Relaxed surfaces of Ru3Sc4SbBa (P4/nmm)

Miller indices refer to the conventional cell with roughly a = 4.5 Å, c = 17.8 Å. A slab's termination, or an adsorbate's site, needn't be the most stable one. Unless it was free, the lattice is the bulk crystal's, which may come from another functional.

A (001) slab (2 Ba, 6 Ru, 2 Sb and 8 Sc atoms), relaxed in r2SCAN:
18
Lattice="4.5985 0 0 0 4.5985 0 0 0 31.5312" pbc="T T F"
Ba 3.449 3.449 7.893
Sb 1.15 1.15 9.034
Sc 3.449 1.15 11.117
Sc 1.15 3.449 11.117
Ru 3.449 3.449 12.53
Ru 1.15 1.15 12.561
Sc 3.449 1.15 14.204
Sc 1.15 3.449 14.204
Ru 1.15 1.15 15.763
Ru 3.449 3.449 15.769
Sc 3.449 1.15 17.327
Sc 1.15 3.449 17.327
Ru 1.15 1.15 19.001
Ru 3.449 3.449 18.97
Sc 3.449 1.15 20.415
Sc 1.15 3.449 20.415
Sb 3.449 3.449 22.497
Ba 1.15 1.15 23.638

A (212) slab (12 Ba, 36 Ru, 12 Sb and 48 Sc atoms), relaxed in r2SCAN:
108
Lattice="10.2827 0 0 2.0565 19.0807 0 0 0 27.5186" pbc="T T F"
Ba 10.931 12.266 7.75
Ba 7.124 15.057 8.044
Sc 8.699 18.667 8.016
Sc 9.629 2.843 8.172
Sc 1.904 6.088 8.263
Sb 10.962 8.751 8.48
Ru 3.576 16.987 8.458
Ru 4.82 1.158 8.614
Sb 3.614 13.588 8.651
Ru 7.711 4.507 8.789
Sc 11.931 18.791 8.874
Sc 2.687 2.991 9.064
Sc 5.594 6.05 9.092
Ba 3.831 9.859 9.193
Sc 11.897 15.804 9.321
Ru 6.643 17.278 9.286
Ru 7.755 1.453 9.386
Ru 0.575 4.732 9.626
Sc 8.908 6.555 9.807
Sc 4.662 19.002 9.79
Sc 5.731 3.182 10.034
Ru 9.753 17.441 10.061
Ru 0.531 1.763 10.266
Ru 3.552 5.169 10.396
Sc 4.548 15.911 10.431
Sb 6.698 8.489 10.463
Sb 9.659 14.112 10.572
Sc 5.673 0.192 10.868
Sc 8.73 3.578 11.034
Sc 1.537 6.932 11.145
Ba 9.61 10.289 11.181
Ru 2.553 17.645 11.154
Ru 3.6 1.998 11.327
Ru 6.694 5.474 11.427
Sc 7.688 16.233 11.471
Sc 8.748 0.466 11.734
Sc 1.581 3.8 11.949
Ba 2.513 13.22 11.958
Sc 4.583 7.095 12.084
Ru 5.626 17.906 12.147
Ru 6.691 2.278 12.34
Ru 9.803 5.748 12.404
Sc 10.787 16.513 12.418
Sb 2.582 9.541 12.533
Sc 1.554 0.706 12.698
Sc 4.648 4.077 12.87
Sc 7.767 7.356 13.027
Sb 5.611 14.515 12.972
Ru 8.747 18.132 13.139
Ru 9.771 2.532 13.291
Ba 5.72 10.685 13.269
Ru 2.575 5.93 13.444
Sc 3.558 16.76 13.466
Sc 4.624 0.962 13.682
Sc 7.715 4.358 13.837
Sc 10.838 7.641 14.052
Ru 11.821 18.47 14.075
Ru 2.568 2.788 14.227
Ba 8.676 13.716 14.25
Ru 5.649 6.269 14.38
Sb 8.784 9.885 14.546
Sc 6.629 17.044 14.491
Sc 7.692 1.243 14.649
Sc 0.502 4.614 14.821
Sb 11.814 14.86 14.985
Sc 3.609 7.887 15.101
Ru 4.593 18.653 15.115
Ru 5.648 3.042 15.179
Ru 8.77 6.495 15.371
Sc 9.813 17.306 15.434
Sc 0.476 1.52 15.57
Ba 1.6 11.18 15.561
Sc 3.591 4.854 15.785
Sc 6.708 8.167 16.047
Ru 7.701 18.926 16.092
Ru 8.739 3.322 16.192
Ba 4.786 14.112 16.338
Ru 1.56 6.756 16.364
Sc 2.576 17.468 16.374
Sc 3.609 1.742 16.484
Sc 6.666 5.128 16.65
Sb 4.737 10.288 16.946
Ru 8.787 0.151 17.123
Sc 9.848 8.489 17.087
Sb 7.698 15.911 17.055
Ru 1.526 3.557 17.252
Sc 6.608 2.137 17.485
Ru 4.642 6.96 17.458
Sc 9.733 5.398 17.729
Sc 5.488 17.846 17.711
Ru 1.482 0.588 17.893
Ru 4.585 3.867 18.132
Ru 7.753 7.122 18.233
Sc 2.498 8.596 18.198
Ba 10.565 14.542 18.326
Sc 8.802 18.351 18.427
Sc 9.653 2.329 18.455
Sc 2.465 5.609 18.645
Ru 4.628 0.813 18.73
Ru 7.52 4.161 18.904
Sb 10.782 10.812 18.868
Sb 3.434 15.649 19.038
Ru 10.819 7.414 19.061
Sc 2.711 2.476 19.347
Sc 2.209 18.313 19.256
Sc 5.696 5.734 19.502
Ba 7.272 9.344 19.475
Ba 3.465 12.134 19.768

A (100) slab (6 Ba, 18 Ru, 6 Sb and 24 Sc atoms), relaxed in r2SCAN:
54
Lattice="4.5985 0 0 0 18.6321 0 0 0 27.2964" pbc="T T F"
Ba 1.15 7.751 7.425
Sb 1.15 12.121 7.792
Sc 3.449 4.521 7.931
Sc 3.449 13.923 7.962
Sc 3.449 1.451 8.067
Ru 1.15 3.138 8.051
Ru 1.15 15.421 8.114
Sc 3.449 16.99 8.132
Ru 1.15 18.491 8.139
Sb 3.449 6.972 9.86
Ba 3.449 10.799 10.018
Sc 1.15 4.681 10.105
Ru 3.449 3.164 10.188
Sc 1.15 1.524 10.276
Sc 1.15 13.884 10.258
Ru 3.449 15.297 10.305
Sc 1.15 16.986 10.344
Ru 3.449 18.569 10.288
Ba 1.15 7.929 12.328
Ru 1.15 3.298 12.439
Sc 3.449 4.717 12.395
Sc 3.449 1.571 12.509
Ru 1.15 18.614 12.535
Sb 1.15 11.731 12.572
Sc 3.449 13.881 12.595
Ru 1.15 15.339 12.596
Sc 3.449 17.016 12.578
Sc 1.15 1.616 14.718
Ru 3.449 3.293 14.7
Sc 1.15 4.751 14.702
Sb 3.449 6.901 14.724
Ru 3.449 0.019 14.762
Sc 1.15 17.061 14.788
Sc 1.15 13.915 14.901
Ru 3.449 15.334 14.857
Ba 3.449 10.703 14.968
Ru 1.15 0.063 17.009
Sc 3.449 1.646 16.952
Ru 1.15 3.335 16.991
Sc 3.449 4.748 17.038
Sc 3.449 17.108 17.02
Ru 1.15 15.468 17.109
Sc 3.449 13.951 17.191
Ba 1.15 7.833 17.279
Sb 1.15 11.66 17.436
Ru 3.449 0.141 19.158
Sc 1.15 1.642 19.165
Ru 3.449 3.211 19.183
Ru 3.449 15.494 19.245
Sc 1.15 17.181 19.229
Sc 1.15 4.71 19.335
Sc 1.15 14.111 19.365
Sb 3.449 6.511 19.505
Ba 3.449 10.881 19.871

A (213) slab (12 Ba, 36 Ru, 12 Sb and 48 Sc atoms), relaxed in r2SCAN with the first 45 atoms held:
108
Lattice="10.2827 0 0 -2.0565 19.627 0 0 0 27.0872" pbc="T T F"
Ru 0.514 2.75 11.348
Ru 3.599 6.145 11.307
Ru 5.655 19.014 11.378
Sc 5.655 1.264 11.84
Sc 8.74 4.554 11.834
Sc 1.542 7.81 11.839
Ba -0.514 11.184 11.805
Sc 0.514 17.635 11.835
Ba 2.571 14.261 11.869
Ru 3.599 3.068 12.326
Ru 6.684 6.431 12.295
Ru -1.542 19.3 12.367
Sb 5.655 15.604 12.507
Sc 8.74 1.588 12.816
Sc 1.542 4.877 12.81
Sc 4.627 8.133 12.815
Sc 3.599 17.959 12.811
Sb 2.571 10.488 13.118
Ru 3.599 0.034 13.33
Ru 6.684 3.396 13.3
Ru -0.514 6.791 13.259
Sc 1.542 1.911 13.792
Sc 4.627 5.2 13.786
Sc 7.712 8.456 13.791
Ba 5.655 11.83 13.757
Ba -1.542 14.908 13.821
Sc 6.684 18.282 13.787
Ru 2.571 7.077 14.248
Ru 6.684 0.32 14.319
Ru 9.769 3.715 14.278
Sb 1.542 16.25 14.46
Sc 4.627 2.234 14.768
Sc 7.712 5.523 14.762
Sc 0.514 8.779 14.767
Sc -0.514 18.605 14.763
Sb 8.74 11.134 15.071
Ru 5.655 7.438 15.211
Ru 9.769 0.68 15.283
Ru 2.571 4.043 15.252
Sc 7.712 2.557 15.744
Sc 0.514 5.847 15.738
Sc 3.599 9.103 15.743
Ba 1.542 12.477 15.709
Sc 2.571 18.928 15.739
Ba 4.627 15.554 15.773
Sc -1.543 19.299 7.366
Ba 7.111 15.496 7.737
Ba 7.583 9.445 7.78
Ba 0.61 12.938 7.824
Sc 3.656 0.256 8.076
Sc 6.548 3.499 8.129
Sc -0.513 6.439 8.165
Sb 3.566 14.398 8.489
Ru 1.555 1.55 8.552
Ru 4.599 5.201 8.647
Ru 6.779 18.019 8.763
Sb 0.547 9.277 8.928
Sc 1.589 16.735 8.897
Sc 6.812 0.311 9.007
Sc 9.743 3.411 9.007
Sc 2.668 6.869 8.993
Ru 4.721 2.143 9.415
Ru 7.828 5.466 9.392
Ru -0.46 18.335 9.442
Ba 3.694 10.683 9.722
Sc 2.633 3.863 9.89
Sc 5.713 7.112 9.884
Sc 4.597 16.919 9.901
Sc 9.803 0.571 10.09
Ru 7.695 2.449 10.335
Ru 0.552 5.705 10.286
Sb -0.522 15.101 10.277
Ru 2.612 18.659 10.334
Sc 2.593 0.928 10.94
Sc 8.783 7.493 10.885
Sc 7.723 17.209 10.93
Sc 5.642 4.264 10.968
Sb 6.703 9.747 11.086
Ru 8.788 7.636 16.177
Ru 2.564 1.025 16.294
Ru 5.701 4.304 16.284
Sc 0.5 2.876 16.534
Sb 7.784 16.925 16.528
Sc 3.656 6.148 16.584
Sc 6.711 9.432 16.651
Sc 5.685 19.261 16.849
Sb 4.596 11.585 17.123
Ru 1.566 7.95 17.24
Ru 5.608 1.317 17.255
Ru 8.726 4.656 17.252
Sc 3.593 3.288 17.615
Sc 6.66 6.484 17.624
Sc 0.529 0.019 17.667
Sc -0.543 9.73 17.697
Ru 8.965 1.729 18.007
Ba 0.657 16.136 18.004
Ru 4.405 8.376 18.087
Ru 1.49 4.921 18.17
Ba 7.604 12.768 18.277
Sb 3.513 18.059 18.399
Sc 6.838 3.25 18.534
Sc -0.561 6.69 18.626
Sc 3.582 0.544 18.701
Ru 7.735 8.593 18.701
Sc 2.516 9.998 18.679
Ru 1.35 2.36 18.818
Sb 0.563 12.265 18.936
Ru 2.848 6.715 18.963

A (211) slab (12 Ba, 36 Ru, 12 Sb and 48 Sc atoms), relaxed in r2SCAN:
108
Lattice="10.2827 0 0 -4.1131 18.7453 0 0 0 28.0661" pbc="T T F"
Ba 5.164 13.732 7.801
Sc -3.673 17.45 8.027
Ba 1.975 8.748 8.12
Ru 8.814 3.267 8.33
Sb 1.808 12.236 8.389
Sc 3.491 1.983 8.453
Sc 6.762 4.774 8.634
Ru 8.846 0.24 8.739
Sc -0.549 17.506 8.948
Ru 1.415 3.406 9.172
Sb 4.7 6.929 9.188
Sc -0.443 14.341 9.166
Sc 6.756 1.872 9.349
Ru 4.676 15.885 9.275
Ru 1.586 0.383 9.571
Sc -0.531 5.111 9.744
Sc 2.674 17.546 9.842
Ru -2.529 15.948 9.945
Ru 4.686 3.697 9.951
Ba 7.566 8.716 10.049
Sc 2.578 14.433 10.228
Sb -2.632 12.701 10.274
Sc 9.78 2.054 10.416
Ru 4.639 0.568 10.471
Sc 2.564 5.277 10.58
Sc 5.682 17.725 10.942
Ru 7.718 3.903 10.996
Ru 0.526 16.034 10.95
Sb 0.492 7.775 11.15
Sc 5.659 14.655 11.333
Sc 2.597 2.266 11.359
Ba 0.488 11.586 11.451
Ru 7.696 0.664 11.576
Sc 5.68 5.516 11.687
Sc -1.526 17.89 11.831
Ru 0.527 4.047 12.011
Ba 3.664 8.952 12.1
Ru 3.565 16.202 12.105
Sc -1.522 14.836 12.248
Sc 5.669 2.443 12.276
Ru 0.533 0.855 12.6
Sc 8.748 5.713 12.727
Sb 3.543 12.843 12.667
Sc 1.54 18.04 12.8
Ru 3.617 4.292 12.954
Ru 6.688 16.349 13.119
Sc 8.729 2.616 13.292
Sc 1.499 14.973 13.343
Sb 6.715 8.032 13.388
Ru 3.619 1.046 13.547
Sc 1.571 5.866 13.62
Ba 6.654 11.884 13.601
Sc 4.605 18.2 13.814
Ru 6.693 4.418 13.989
Ru -0.524 16.583 14.077
Sc 1.565 2.802 14.252
Sc 4.599 15.136 14.446
Ru 6.664 1.21 14.519
Ba -0.485 9.117 14.465
Sc 4.67 6.028 14.723
Sb -0.545 12.969 14.678
Sc -2.56 18.385 14.774
Ru -0.518 4.653 14.947
Ru 2.553 16.71 15.112
Sc 4.63 2.962 15.266
Sc -2.578 15.289 15.339
Sb 2.627 8.159 15.399
Ru 9.749 1.401 15.466
Sc 7.691 6.166 15.818
Sc 0.501 18.559 15.79
Ru 2.604 4.799 15.961
Ba 2.506 12.05 15.966
Ru 5.642 16.955 16.055
Sc 7.696 3.111 16.236
Sc 0.49 15.486 16.379
Ru 2.587 1.592 16.49
Ba 5.682 9.416 16.615
Sc 0.511 6.347 16.733
Sc 3.573 18.735 16.708
Sb 5.678 13.227 16.916
Sc 0.487 3.277 17.124
Ru 5.644 4.967 17.116
Ru -1.548 17.098 17.07
Sc 3.605 15.724 17.486
Ru 5.643 1.688 17.595
Sc 0.502 0.203 17.65
Sc 3.592 6.568 17.838
Sb -1.481 8.3 17.792
Ba -1.396 12.285 18.017
Ru 8.699 5.054 18.121
Ru 1.483 17.304 18.115
Sc 3.495 3.456 18.224
Sc 6.7 15.891 18.322
Ru 8.697 1.873 18.495
Sc 3.527 0.384 18.718
Ru 1.493 5.117 18.791
Sc 6.613 6.661 18.9
Sb 1.469 14.073 18.878
Ru 4.754 17.595 18.894
Sc 6.719 3.495 19.119
Ru 1.436 2.016 19.327
Sc -0.593 16.227 19.432
Sc 6.792 0.273 19.613
Sb 4.361 8.765 19.677
Ru -2.644 17.734 19.737
Ba 4.195 12.254 19.946
Sc -0.44 3.552 20.039
Ba 1.006 7.269 20.265

A (101) slab (6 Ba, 18 Ru, 6 Sb and 24 Sc atoms), relaxed in r2SCAN with the first 26 atoms held:
54
Lattice="4.5985 0 0 0 19.1912 0 0 0 30.2163" pbc="T T F"
Sc 3.449 18.229 12.134
Sb 3.449 9.567 12.365
Ru 1.15 0.627 12.526
Sc 3.449 2.037 12.874
Sc 1.15 11.645 12.877
Ru 3.449 13.055 13.225
Sb 1.15 4.115 13.387
Sc 1.15 14.644 13.618
Ru 3.449 16.159 13.991
Ba 1.15 7.974 14.34
Sc 1.15 17.678 14.366
Ru 3.449 0.114 14.768
Sc 1.15 1.486 15.107
Sc 3.449 11.094 15.11
Ru 1.15 12.466 15.448
Sc 3.449 14.093 15.85
Ba 3.449 4.606 15.877
Ru 1.15 15.612 16.225
Sc 3.449 17.127 16.599
Sb 3.449 8.465 16.829
Ru 1.15 18.716 16.991
Sc 3.449 0.935 17.339
Sc 1.15 10.543 17.342
Ru 3.449 11.953 17.69
Sb 1.15 3.013 17.852
Sc 1.15 13.542 18.082
Sb 3.449 11.306 7.802
Sc 1.15 12.862 8.413
Ru 3.449 14.225 8.914
Sc 1.15 15.763 9.302
Ba 1.15 9.364 9.569
Ru 3.449 17.187 9.665
Sc 1.15 18.754 9.996
Ru 3.449 1.185 10.45
Sc 3.449 12.215 10.638
Sc 1.15 2.526 10.682
Ru 1.15 13.586 11.014
Ba 3.449 5.516 11.085
Sc 3.449 15.187 11.45
Ru 1.15 16.721 11.784
Ru 3.449 15.05 18.433
Sc 1.15 16.584 18.766
Ba 1.15 7.064 19.131
Ru 3.449 18.185 19.203
Sc 3.449 10.054 19.534
Sc 1.15 0.365 19.578
Ru 1.15 11.394 19.767
Sc 3.449 13.017 20.22
Ba 3.449 3.216 20.647
Ru 1.15 14.584 20.551
Sc 3.449 16.008 20.914
Ru 1.15 17.546 21.302
Sc 3.449 18.909 21.804
Sb 1.15 1.274 22.414

A (201) slab (10 Ba, 30 Ru, 10 Sb and 40 Sc atoms), relaxed in r2SCAN with the first 30 atoms held:
90
Lattice="4.5985 0 0 0 37.5469 0 0 0 26.8545" pbc="T T F"
Ru 1.15 2.471 11.537
Ru 3.449 21.283 11.542
Sc 3.449 3.913 11.715
Sc 1.15 22.686 11.715
Sb 1.15 6.037 11.977
Ba 3.449 25.876 12.109
Ba 1.15 9.981 12.464
Sb 3.449 29.821 12.595
Sc 3.449 13.171 12.858
Sc 1.15 31.945 12.858
Ru 1.15 14.574 13.031
Ru 3.449 33.386 13.035
Sc 3.449 16.237 13.236
Sc 1.15 35.011 13.236
Ru 1.15 17.79 13.428
Ru 3.449 36.559 13.427
Sc 1.15 0.565 13.619
Sc 3.449 19.338 13.619
Ru 3.449 2.228 13.824
Ru 1.15 20.963 13.819
Sc 1.15 3.631 13.997
Sc 3.449 22.404 13.997
Sb 1.15 24.529 14.259
Ba 3.449 6.821 14.391
Ba 1.15 28.473 14.746
Sb 3.449 10.766 14.877
Sc 1.15 12.89 15.14
Sc 3.449 31.663 15.14
Ru 3.449 14.331 15.317
Ru 1.15 33.066 15.313
Ba 1.15 10.979 7.572
Sb 3.449 30.957 7.875
Sc 1.15 32.579 8.304
Sc 3.449 13.845 8.359
Ru 3.449 33.999 8.63
Ru 1.15 15.166 8.654
Sc 3.449 16.844 8.824
Sc 1.15 35.579 8.829
Ru 1.15 18.402 9.049
Ru 3.449 37.052 9.041
Sc 1.15 1.099 9.189
Sc 3.449 19.941 9.196
Ru 3.449 2.755 9.428
Ru 1.15 21.496 9.396
Sc 1.15 4.129 9.483
Ba 3.449 7.229 9.515
Sc 3.449 23.053 9.471
Sb 1.15 24.872 9.65
Ba 1.15 29.057 9.706
Sb 3.449 11.328 10.187
Sc 1.15 13.425 10.575
Sc 3.449 32.2 10.571
Ru 3.449 14.899 10.781
Ru 1.15 33.637 10.789
Sc 1.15 16.516 11.013
Sc 3.449 35.27 11.022
Ru 3.449 18.078 11.183
Ru 1.15 36.84 11.189
Sc 3.449 0.838 11.394
Sc 1.15 19.633 11.39
Sc 1.15 15.964 15.461
Sc 3.449 34.716 15.464
Ru 3.449 17.509 15.666
Ru 1.15 36.272 15.672
Sc 3.449 0.286 15.842
Sc 1.15 19.079 15.833
Ru 1.15 1.904 16.074
Ru 3.449 20.712 16.066
Sc 3.449 3.377 16.279
Sc 1.15 22.149 16.283
Sb 1.15 5.474 16.667
Ba 3.449 25.292 17.149
Sb 3.449 29.477 17.205
Ba 1.15 9.574 17.339
Sc 3.449 12.673 17.372
Ru 1.15 14.047 17.427
Sc 1.15 31.296 17.383
Ru 3.449 32.853 17.458
Sc 3.449 15.703 17.665
Sc 1.15 34.408 17.659
Ru 1.15 17.298 17.814
Ru 3.449 35.948 17.805
Sc 3.449 18.77 18.026
Sc 1.15 37.505 18.031
Ru 3.449 1.636 18.2
Ru 1.15 20.35 18.224
Sc 1.15 2.957 18.496
Sc 3.449 21.77 18.55
Sb 1.15 23.392 18.979
Ba 3.449 5.823 19.283

A (102) slab (6 Ba, 18 Ru, 6 Sb and 24 Sc atoms), relaxed in r2SCAN with the first 34 atoms held:
54
Lattice="4.5985 0 0 0 20.7784 0 0 0 32.1214" pbc="T T F"
Sc 3.449 12.762 12.276
Ru 3.449 18.085 12.34
Sc 1.15 8.974 12.971
Ru 1.15 14.165 12.969
Sc 1.15 19.352 12.965
Ba 1.15 5.075 13.61
Ru 3.449 10.277 13.614
Sc 3.449 15.564 13.66
Sc 1.15 11.745 14.338
Ba 3.449 1.456 14.388
Ru 1.15 17.032 14.384
Sc 3.449 7.957 15.033
Ru 3.449 13.143 15.029
Sc 3.449 18.334 15.027
Ru 1.15 9.224 15.658
Sc 1.15 14.546 15.721
Sb 1.15 20.253 15.974
Sb 3.449 5.02 16.147
Sc 3.449 10.727 16.4
Ru 3.449 16.049 16.463
Sc 1.15 6.939 17.094
Ru 1.15 12.13 17.093
Sc 1.15 17.317 17.089
Ba 1.15 3.039 17.734
Ru 3.449 8.241 17.737
Sc 3.449 13.529 17.783
Sc 1.15 9.709 18.462
Ru 1.15 14.996 18.508
Ba 3.449 20.199 18.511
Sc 3.449 5.921 19.156
Ru 3.449 11.108 19.152
Sc 3.449 16.299 19.151
Ru 1.15 7.189 19.782
Sc 1.15 12.511 19.845
Sb 3.449 9.701 7.937
Sc 1.15 11.133 8.85
Ba 1.15 7.445 9.281
Ru 3.449 12.375 9.618
Sc 1.15 13.797 10.333
Sc 3.449 10.039 10.884
Ru 3.449 15.12 11.018
Ru 1.15 11.287 11.546
Sc 1.15 16.572 11.681
Sb 3.449 7.158 11.992
Sb 1.15 18.116 20.13
Sc 3.449 8.701 20.44
Ru 3.449 13.987 20.575
Ru 1.15 10.153 21.103
Sc 1.15 15.234 21.237
Sc 3.449 11.476 21.788
Ru 1.15 12.899 22.504
Ba 3.449 17.828 22.84
Sc 3.449 14.14 23.272
Sb 1.15 15.573 24.184

A (203) slab (10 Ba, 30 Ru, 10 Sb and 40 Sc atoms), relaxed in r2SCAN with the first 56 atoms held:
90
Lattice="4.5985 0 0 0 39.7359 0 0 0 31.2973" pbc="T T F"
Sb 3.449 8.31 12.213
Ru 1.15 15.48 12.415
Ru 3.449 35.343 12.413
Sc 1.15 10.317 12.956
Sc 3.449 16.943 12.957
Ba 3.449 23.652 12.989
Sc 3.449 30.185 12.956
Sc 1.15 36.811 12.957
Ru 1.15 31.51 13.446
Ru 3.449 11.679 13.46
Ru 1.15 18.478 13.525
Ru 3.449 38.382 13.539
Ba 1.15 6.505 13.996
Sc 1.15 13.214 14.028
Sc 3.449 19.84 14.029
Sc 3.449 33.082 14.028
Sc 1.15 39.708 14.029
Sb 3.449 27.38 14.369
Ru 3.449 14.677 14.57
Ru 1.15 34.549 14.571
Sb 1.15 21.847 14.772
Ba 3.449 2.986 15.145
Sc 3.449 9.519 15.112
Sc 1.15 16.144 15.113
Sc 1.15 29.387 15.112
Sc 3.449 36.012 15.113
Ru 1.15 10.844 15.602
Ru 3.449 30.749 15.616
Ru 3.449 17.716 15.695
Ru 1.15 37.547 15.681
Sc 3.449 12.416 16.184
Sc 1.15 19.041 16.185
Ba 1.15 25.574 16.152
Sc 1.15 32.284 16.184
Sc 3.449 38.909 16.185
Sb 3.449 6.713 16.525
Ru 1.15 13.883 16.728
Ru 3.449 33.747 16.726
Sb 1.15 1.181 16.929
Sc 1.15 8.72 17.268
Sc 3.449 15.346 17.269
Ba 3.449 22.056 17.301
Sc 3.449 28.588 17.268
Sc 1.15 35.214 17.269
Ru 3.449 10.083 17.772
Ru 1.15 16.881 17.837
Ru 1.15 29.914 17.759
Ru 3.449 36.786 17.851
Ba 1.15 4.908 18.308
Sc 1.15 11.618 18.341
Sc 3.449 18.243 18.342
Sc 3.449 31.485 18.341
Sc 1.15 38.111 18.342
Ru 3.449 13.081 18.882
Ru 1.15 32.953 18.884
Sb 1.15 20.25 19.085
Sb 3.449 10.469 7.906
Sc 1.15 11.993 8.654
Ru 3.449 13.308 9.3
Ba 1.15 8.358 9.481
Sc 1.15 14.797 9.851
Sb 3.449 29.614 10.032
Ru 3.449 16.179 10.379
Sc 3.449 11.126 10.795
Sc 1.15 31.107 10.791
Sc 1.15 17.705 10.89
Ru 1.15 12.447 11.317
Ru 3.449 32.394 11.45
Ru 3.449 19.258 11.527
Ba 1.15 27.501 11.538
Sc 3.449 13.993 11.924
Sc 1.15 20.595 11.912
Sc 1.15 33.9 11.97
Sc 3.449 34.396 19.327
Sc 3.449 7.965 19.385
Sc 1.15 14.567 19.373
Ba 3.449 1.059 19.759
Ru 1.15 9.302 19.771
Ru 1.15 35.902 19.848
Ru 3.449 16.113 19.981
Sc 3.449 10.855 20.407
Sc 1.15 17.434 20.502
Sc 3.449 37.189 20.506
Ru 1.15 12.381 20.918
Sb 1.15 38.682 21.266
Sc 3.449 13.763 21.446
Ba 3.449 20.202 21.817
Ru 1.15 15.252 21.998
Sc 3.449 16.567 22.643
Sb 1.15 18.091 23.391

A (112) slab (8 Ba, 24 Ru, 8 Sb and 32 Sc atoms), relaxed in r2SCAN:
72
Lattice="6.5033 0 0 0 19.7345 0 0 0 27.1444" pbc="T T F"
Sb 3.252 4.661 8.207
Ba 0 5.715 8.202
Ru 0 14.295 8.209
Ru 3.252 14.295 8.195
Sc 1.62 18.77 8.255
Sc 4.884 18.77 8.255
Sc 1.601 12.411 8.745
Sc 4.902 12.411 8.745
Ba 3.252 8.559 9.071
Ru 0 17.029 9.139
Sc 1.659 2.172 9.233
Sc 4.844 2.172 9.233
Ru 3.252 17.063 9.16
Sb 0 9.635 9.332
Ru 0 0.303 10.079
Ru 3.252 0.355 10.132
Sc 1.635 15.113 10.112
Sc 4.868 15.113 10.112
Ru 0 13.026 10.915
Ru 3.252 12.978 10.878
Sc 1.62 18.05 11.223
Sc 4.883 18.05 11.223
Sb 0 3.838 11.267
Ba 3.252 4.795 11.647
Sc 1.612 11.075 11.763
Sc 4.891 11.075 11.763
Ru 0 16.06 12.139
Ru 3.252 16.059 12.143
Sc 1.604 1.215 12.235
Sc 4.899 1.215 12.235
Ba 0 7.566 12.288
Sb 3.252 8.543 12.624
Sc 1.628 13.95 12.992
Sc 4.875 13.95 12.992
Ru 0 19.106 13.286
Ru 3.252 19.082 13.276
Ru 0 11.791 13.858
Ru 3.252 11.815 13.869
Sc 1.628 16.947 14.153
Sc 4.875 16.947 14.153
Sb 3.252 2.619 14.52
Ba 0 3.596 14.856
Sc 1.604 9.947 14.909
Sc 4.899 9.947 14.909
Ru 0 14.837 15.005
Ru 3.252 14.838 15.001
Sc 1.612 0.087 15.381
Sc 4.891 0.087 15.381
Ba 3.252 6.367 15.497
Sb 0 7.324 15.877
Sc 1.62 12.846 15.921
Sc 4.883 12.846 15.921
Ru 0 17.87 16.229
Ru 3.252 17.919 16.266
Ru 3.252 10.806 17.013
Sc 1.635 15.784 17.032
Sc 4.868 15.784 17.032
Ru 0 10.859 17.066
Sb 0 1.527 17.812
Sc 1.659 8.99 17.912
Sc 4.844 8.99 17.912
Ru 3.252 13.834 17.985
Ru 0 13.868 18.005
Ba 3.252 2.603 18.073
Sc 1.601 18.486 18.399
Sc 4.902 18.486 18.399
Ba 0 5.447 18.942
Sb 3.252 6.501 18.937
Sc 1.62 12.127 18.889
Sc 4.884 12.127 18.889
Ru 0 16.601 18.935
Ru 3.252 16.602 18.949
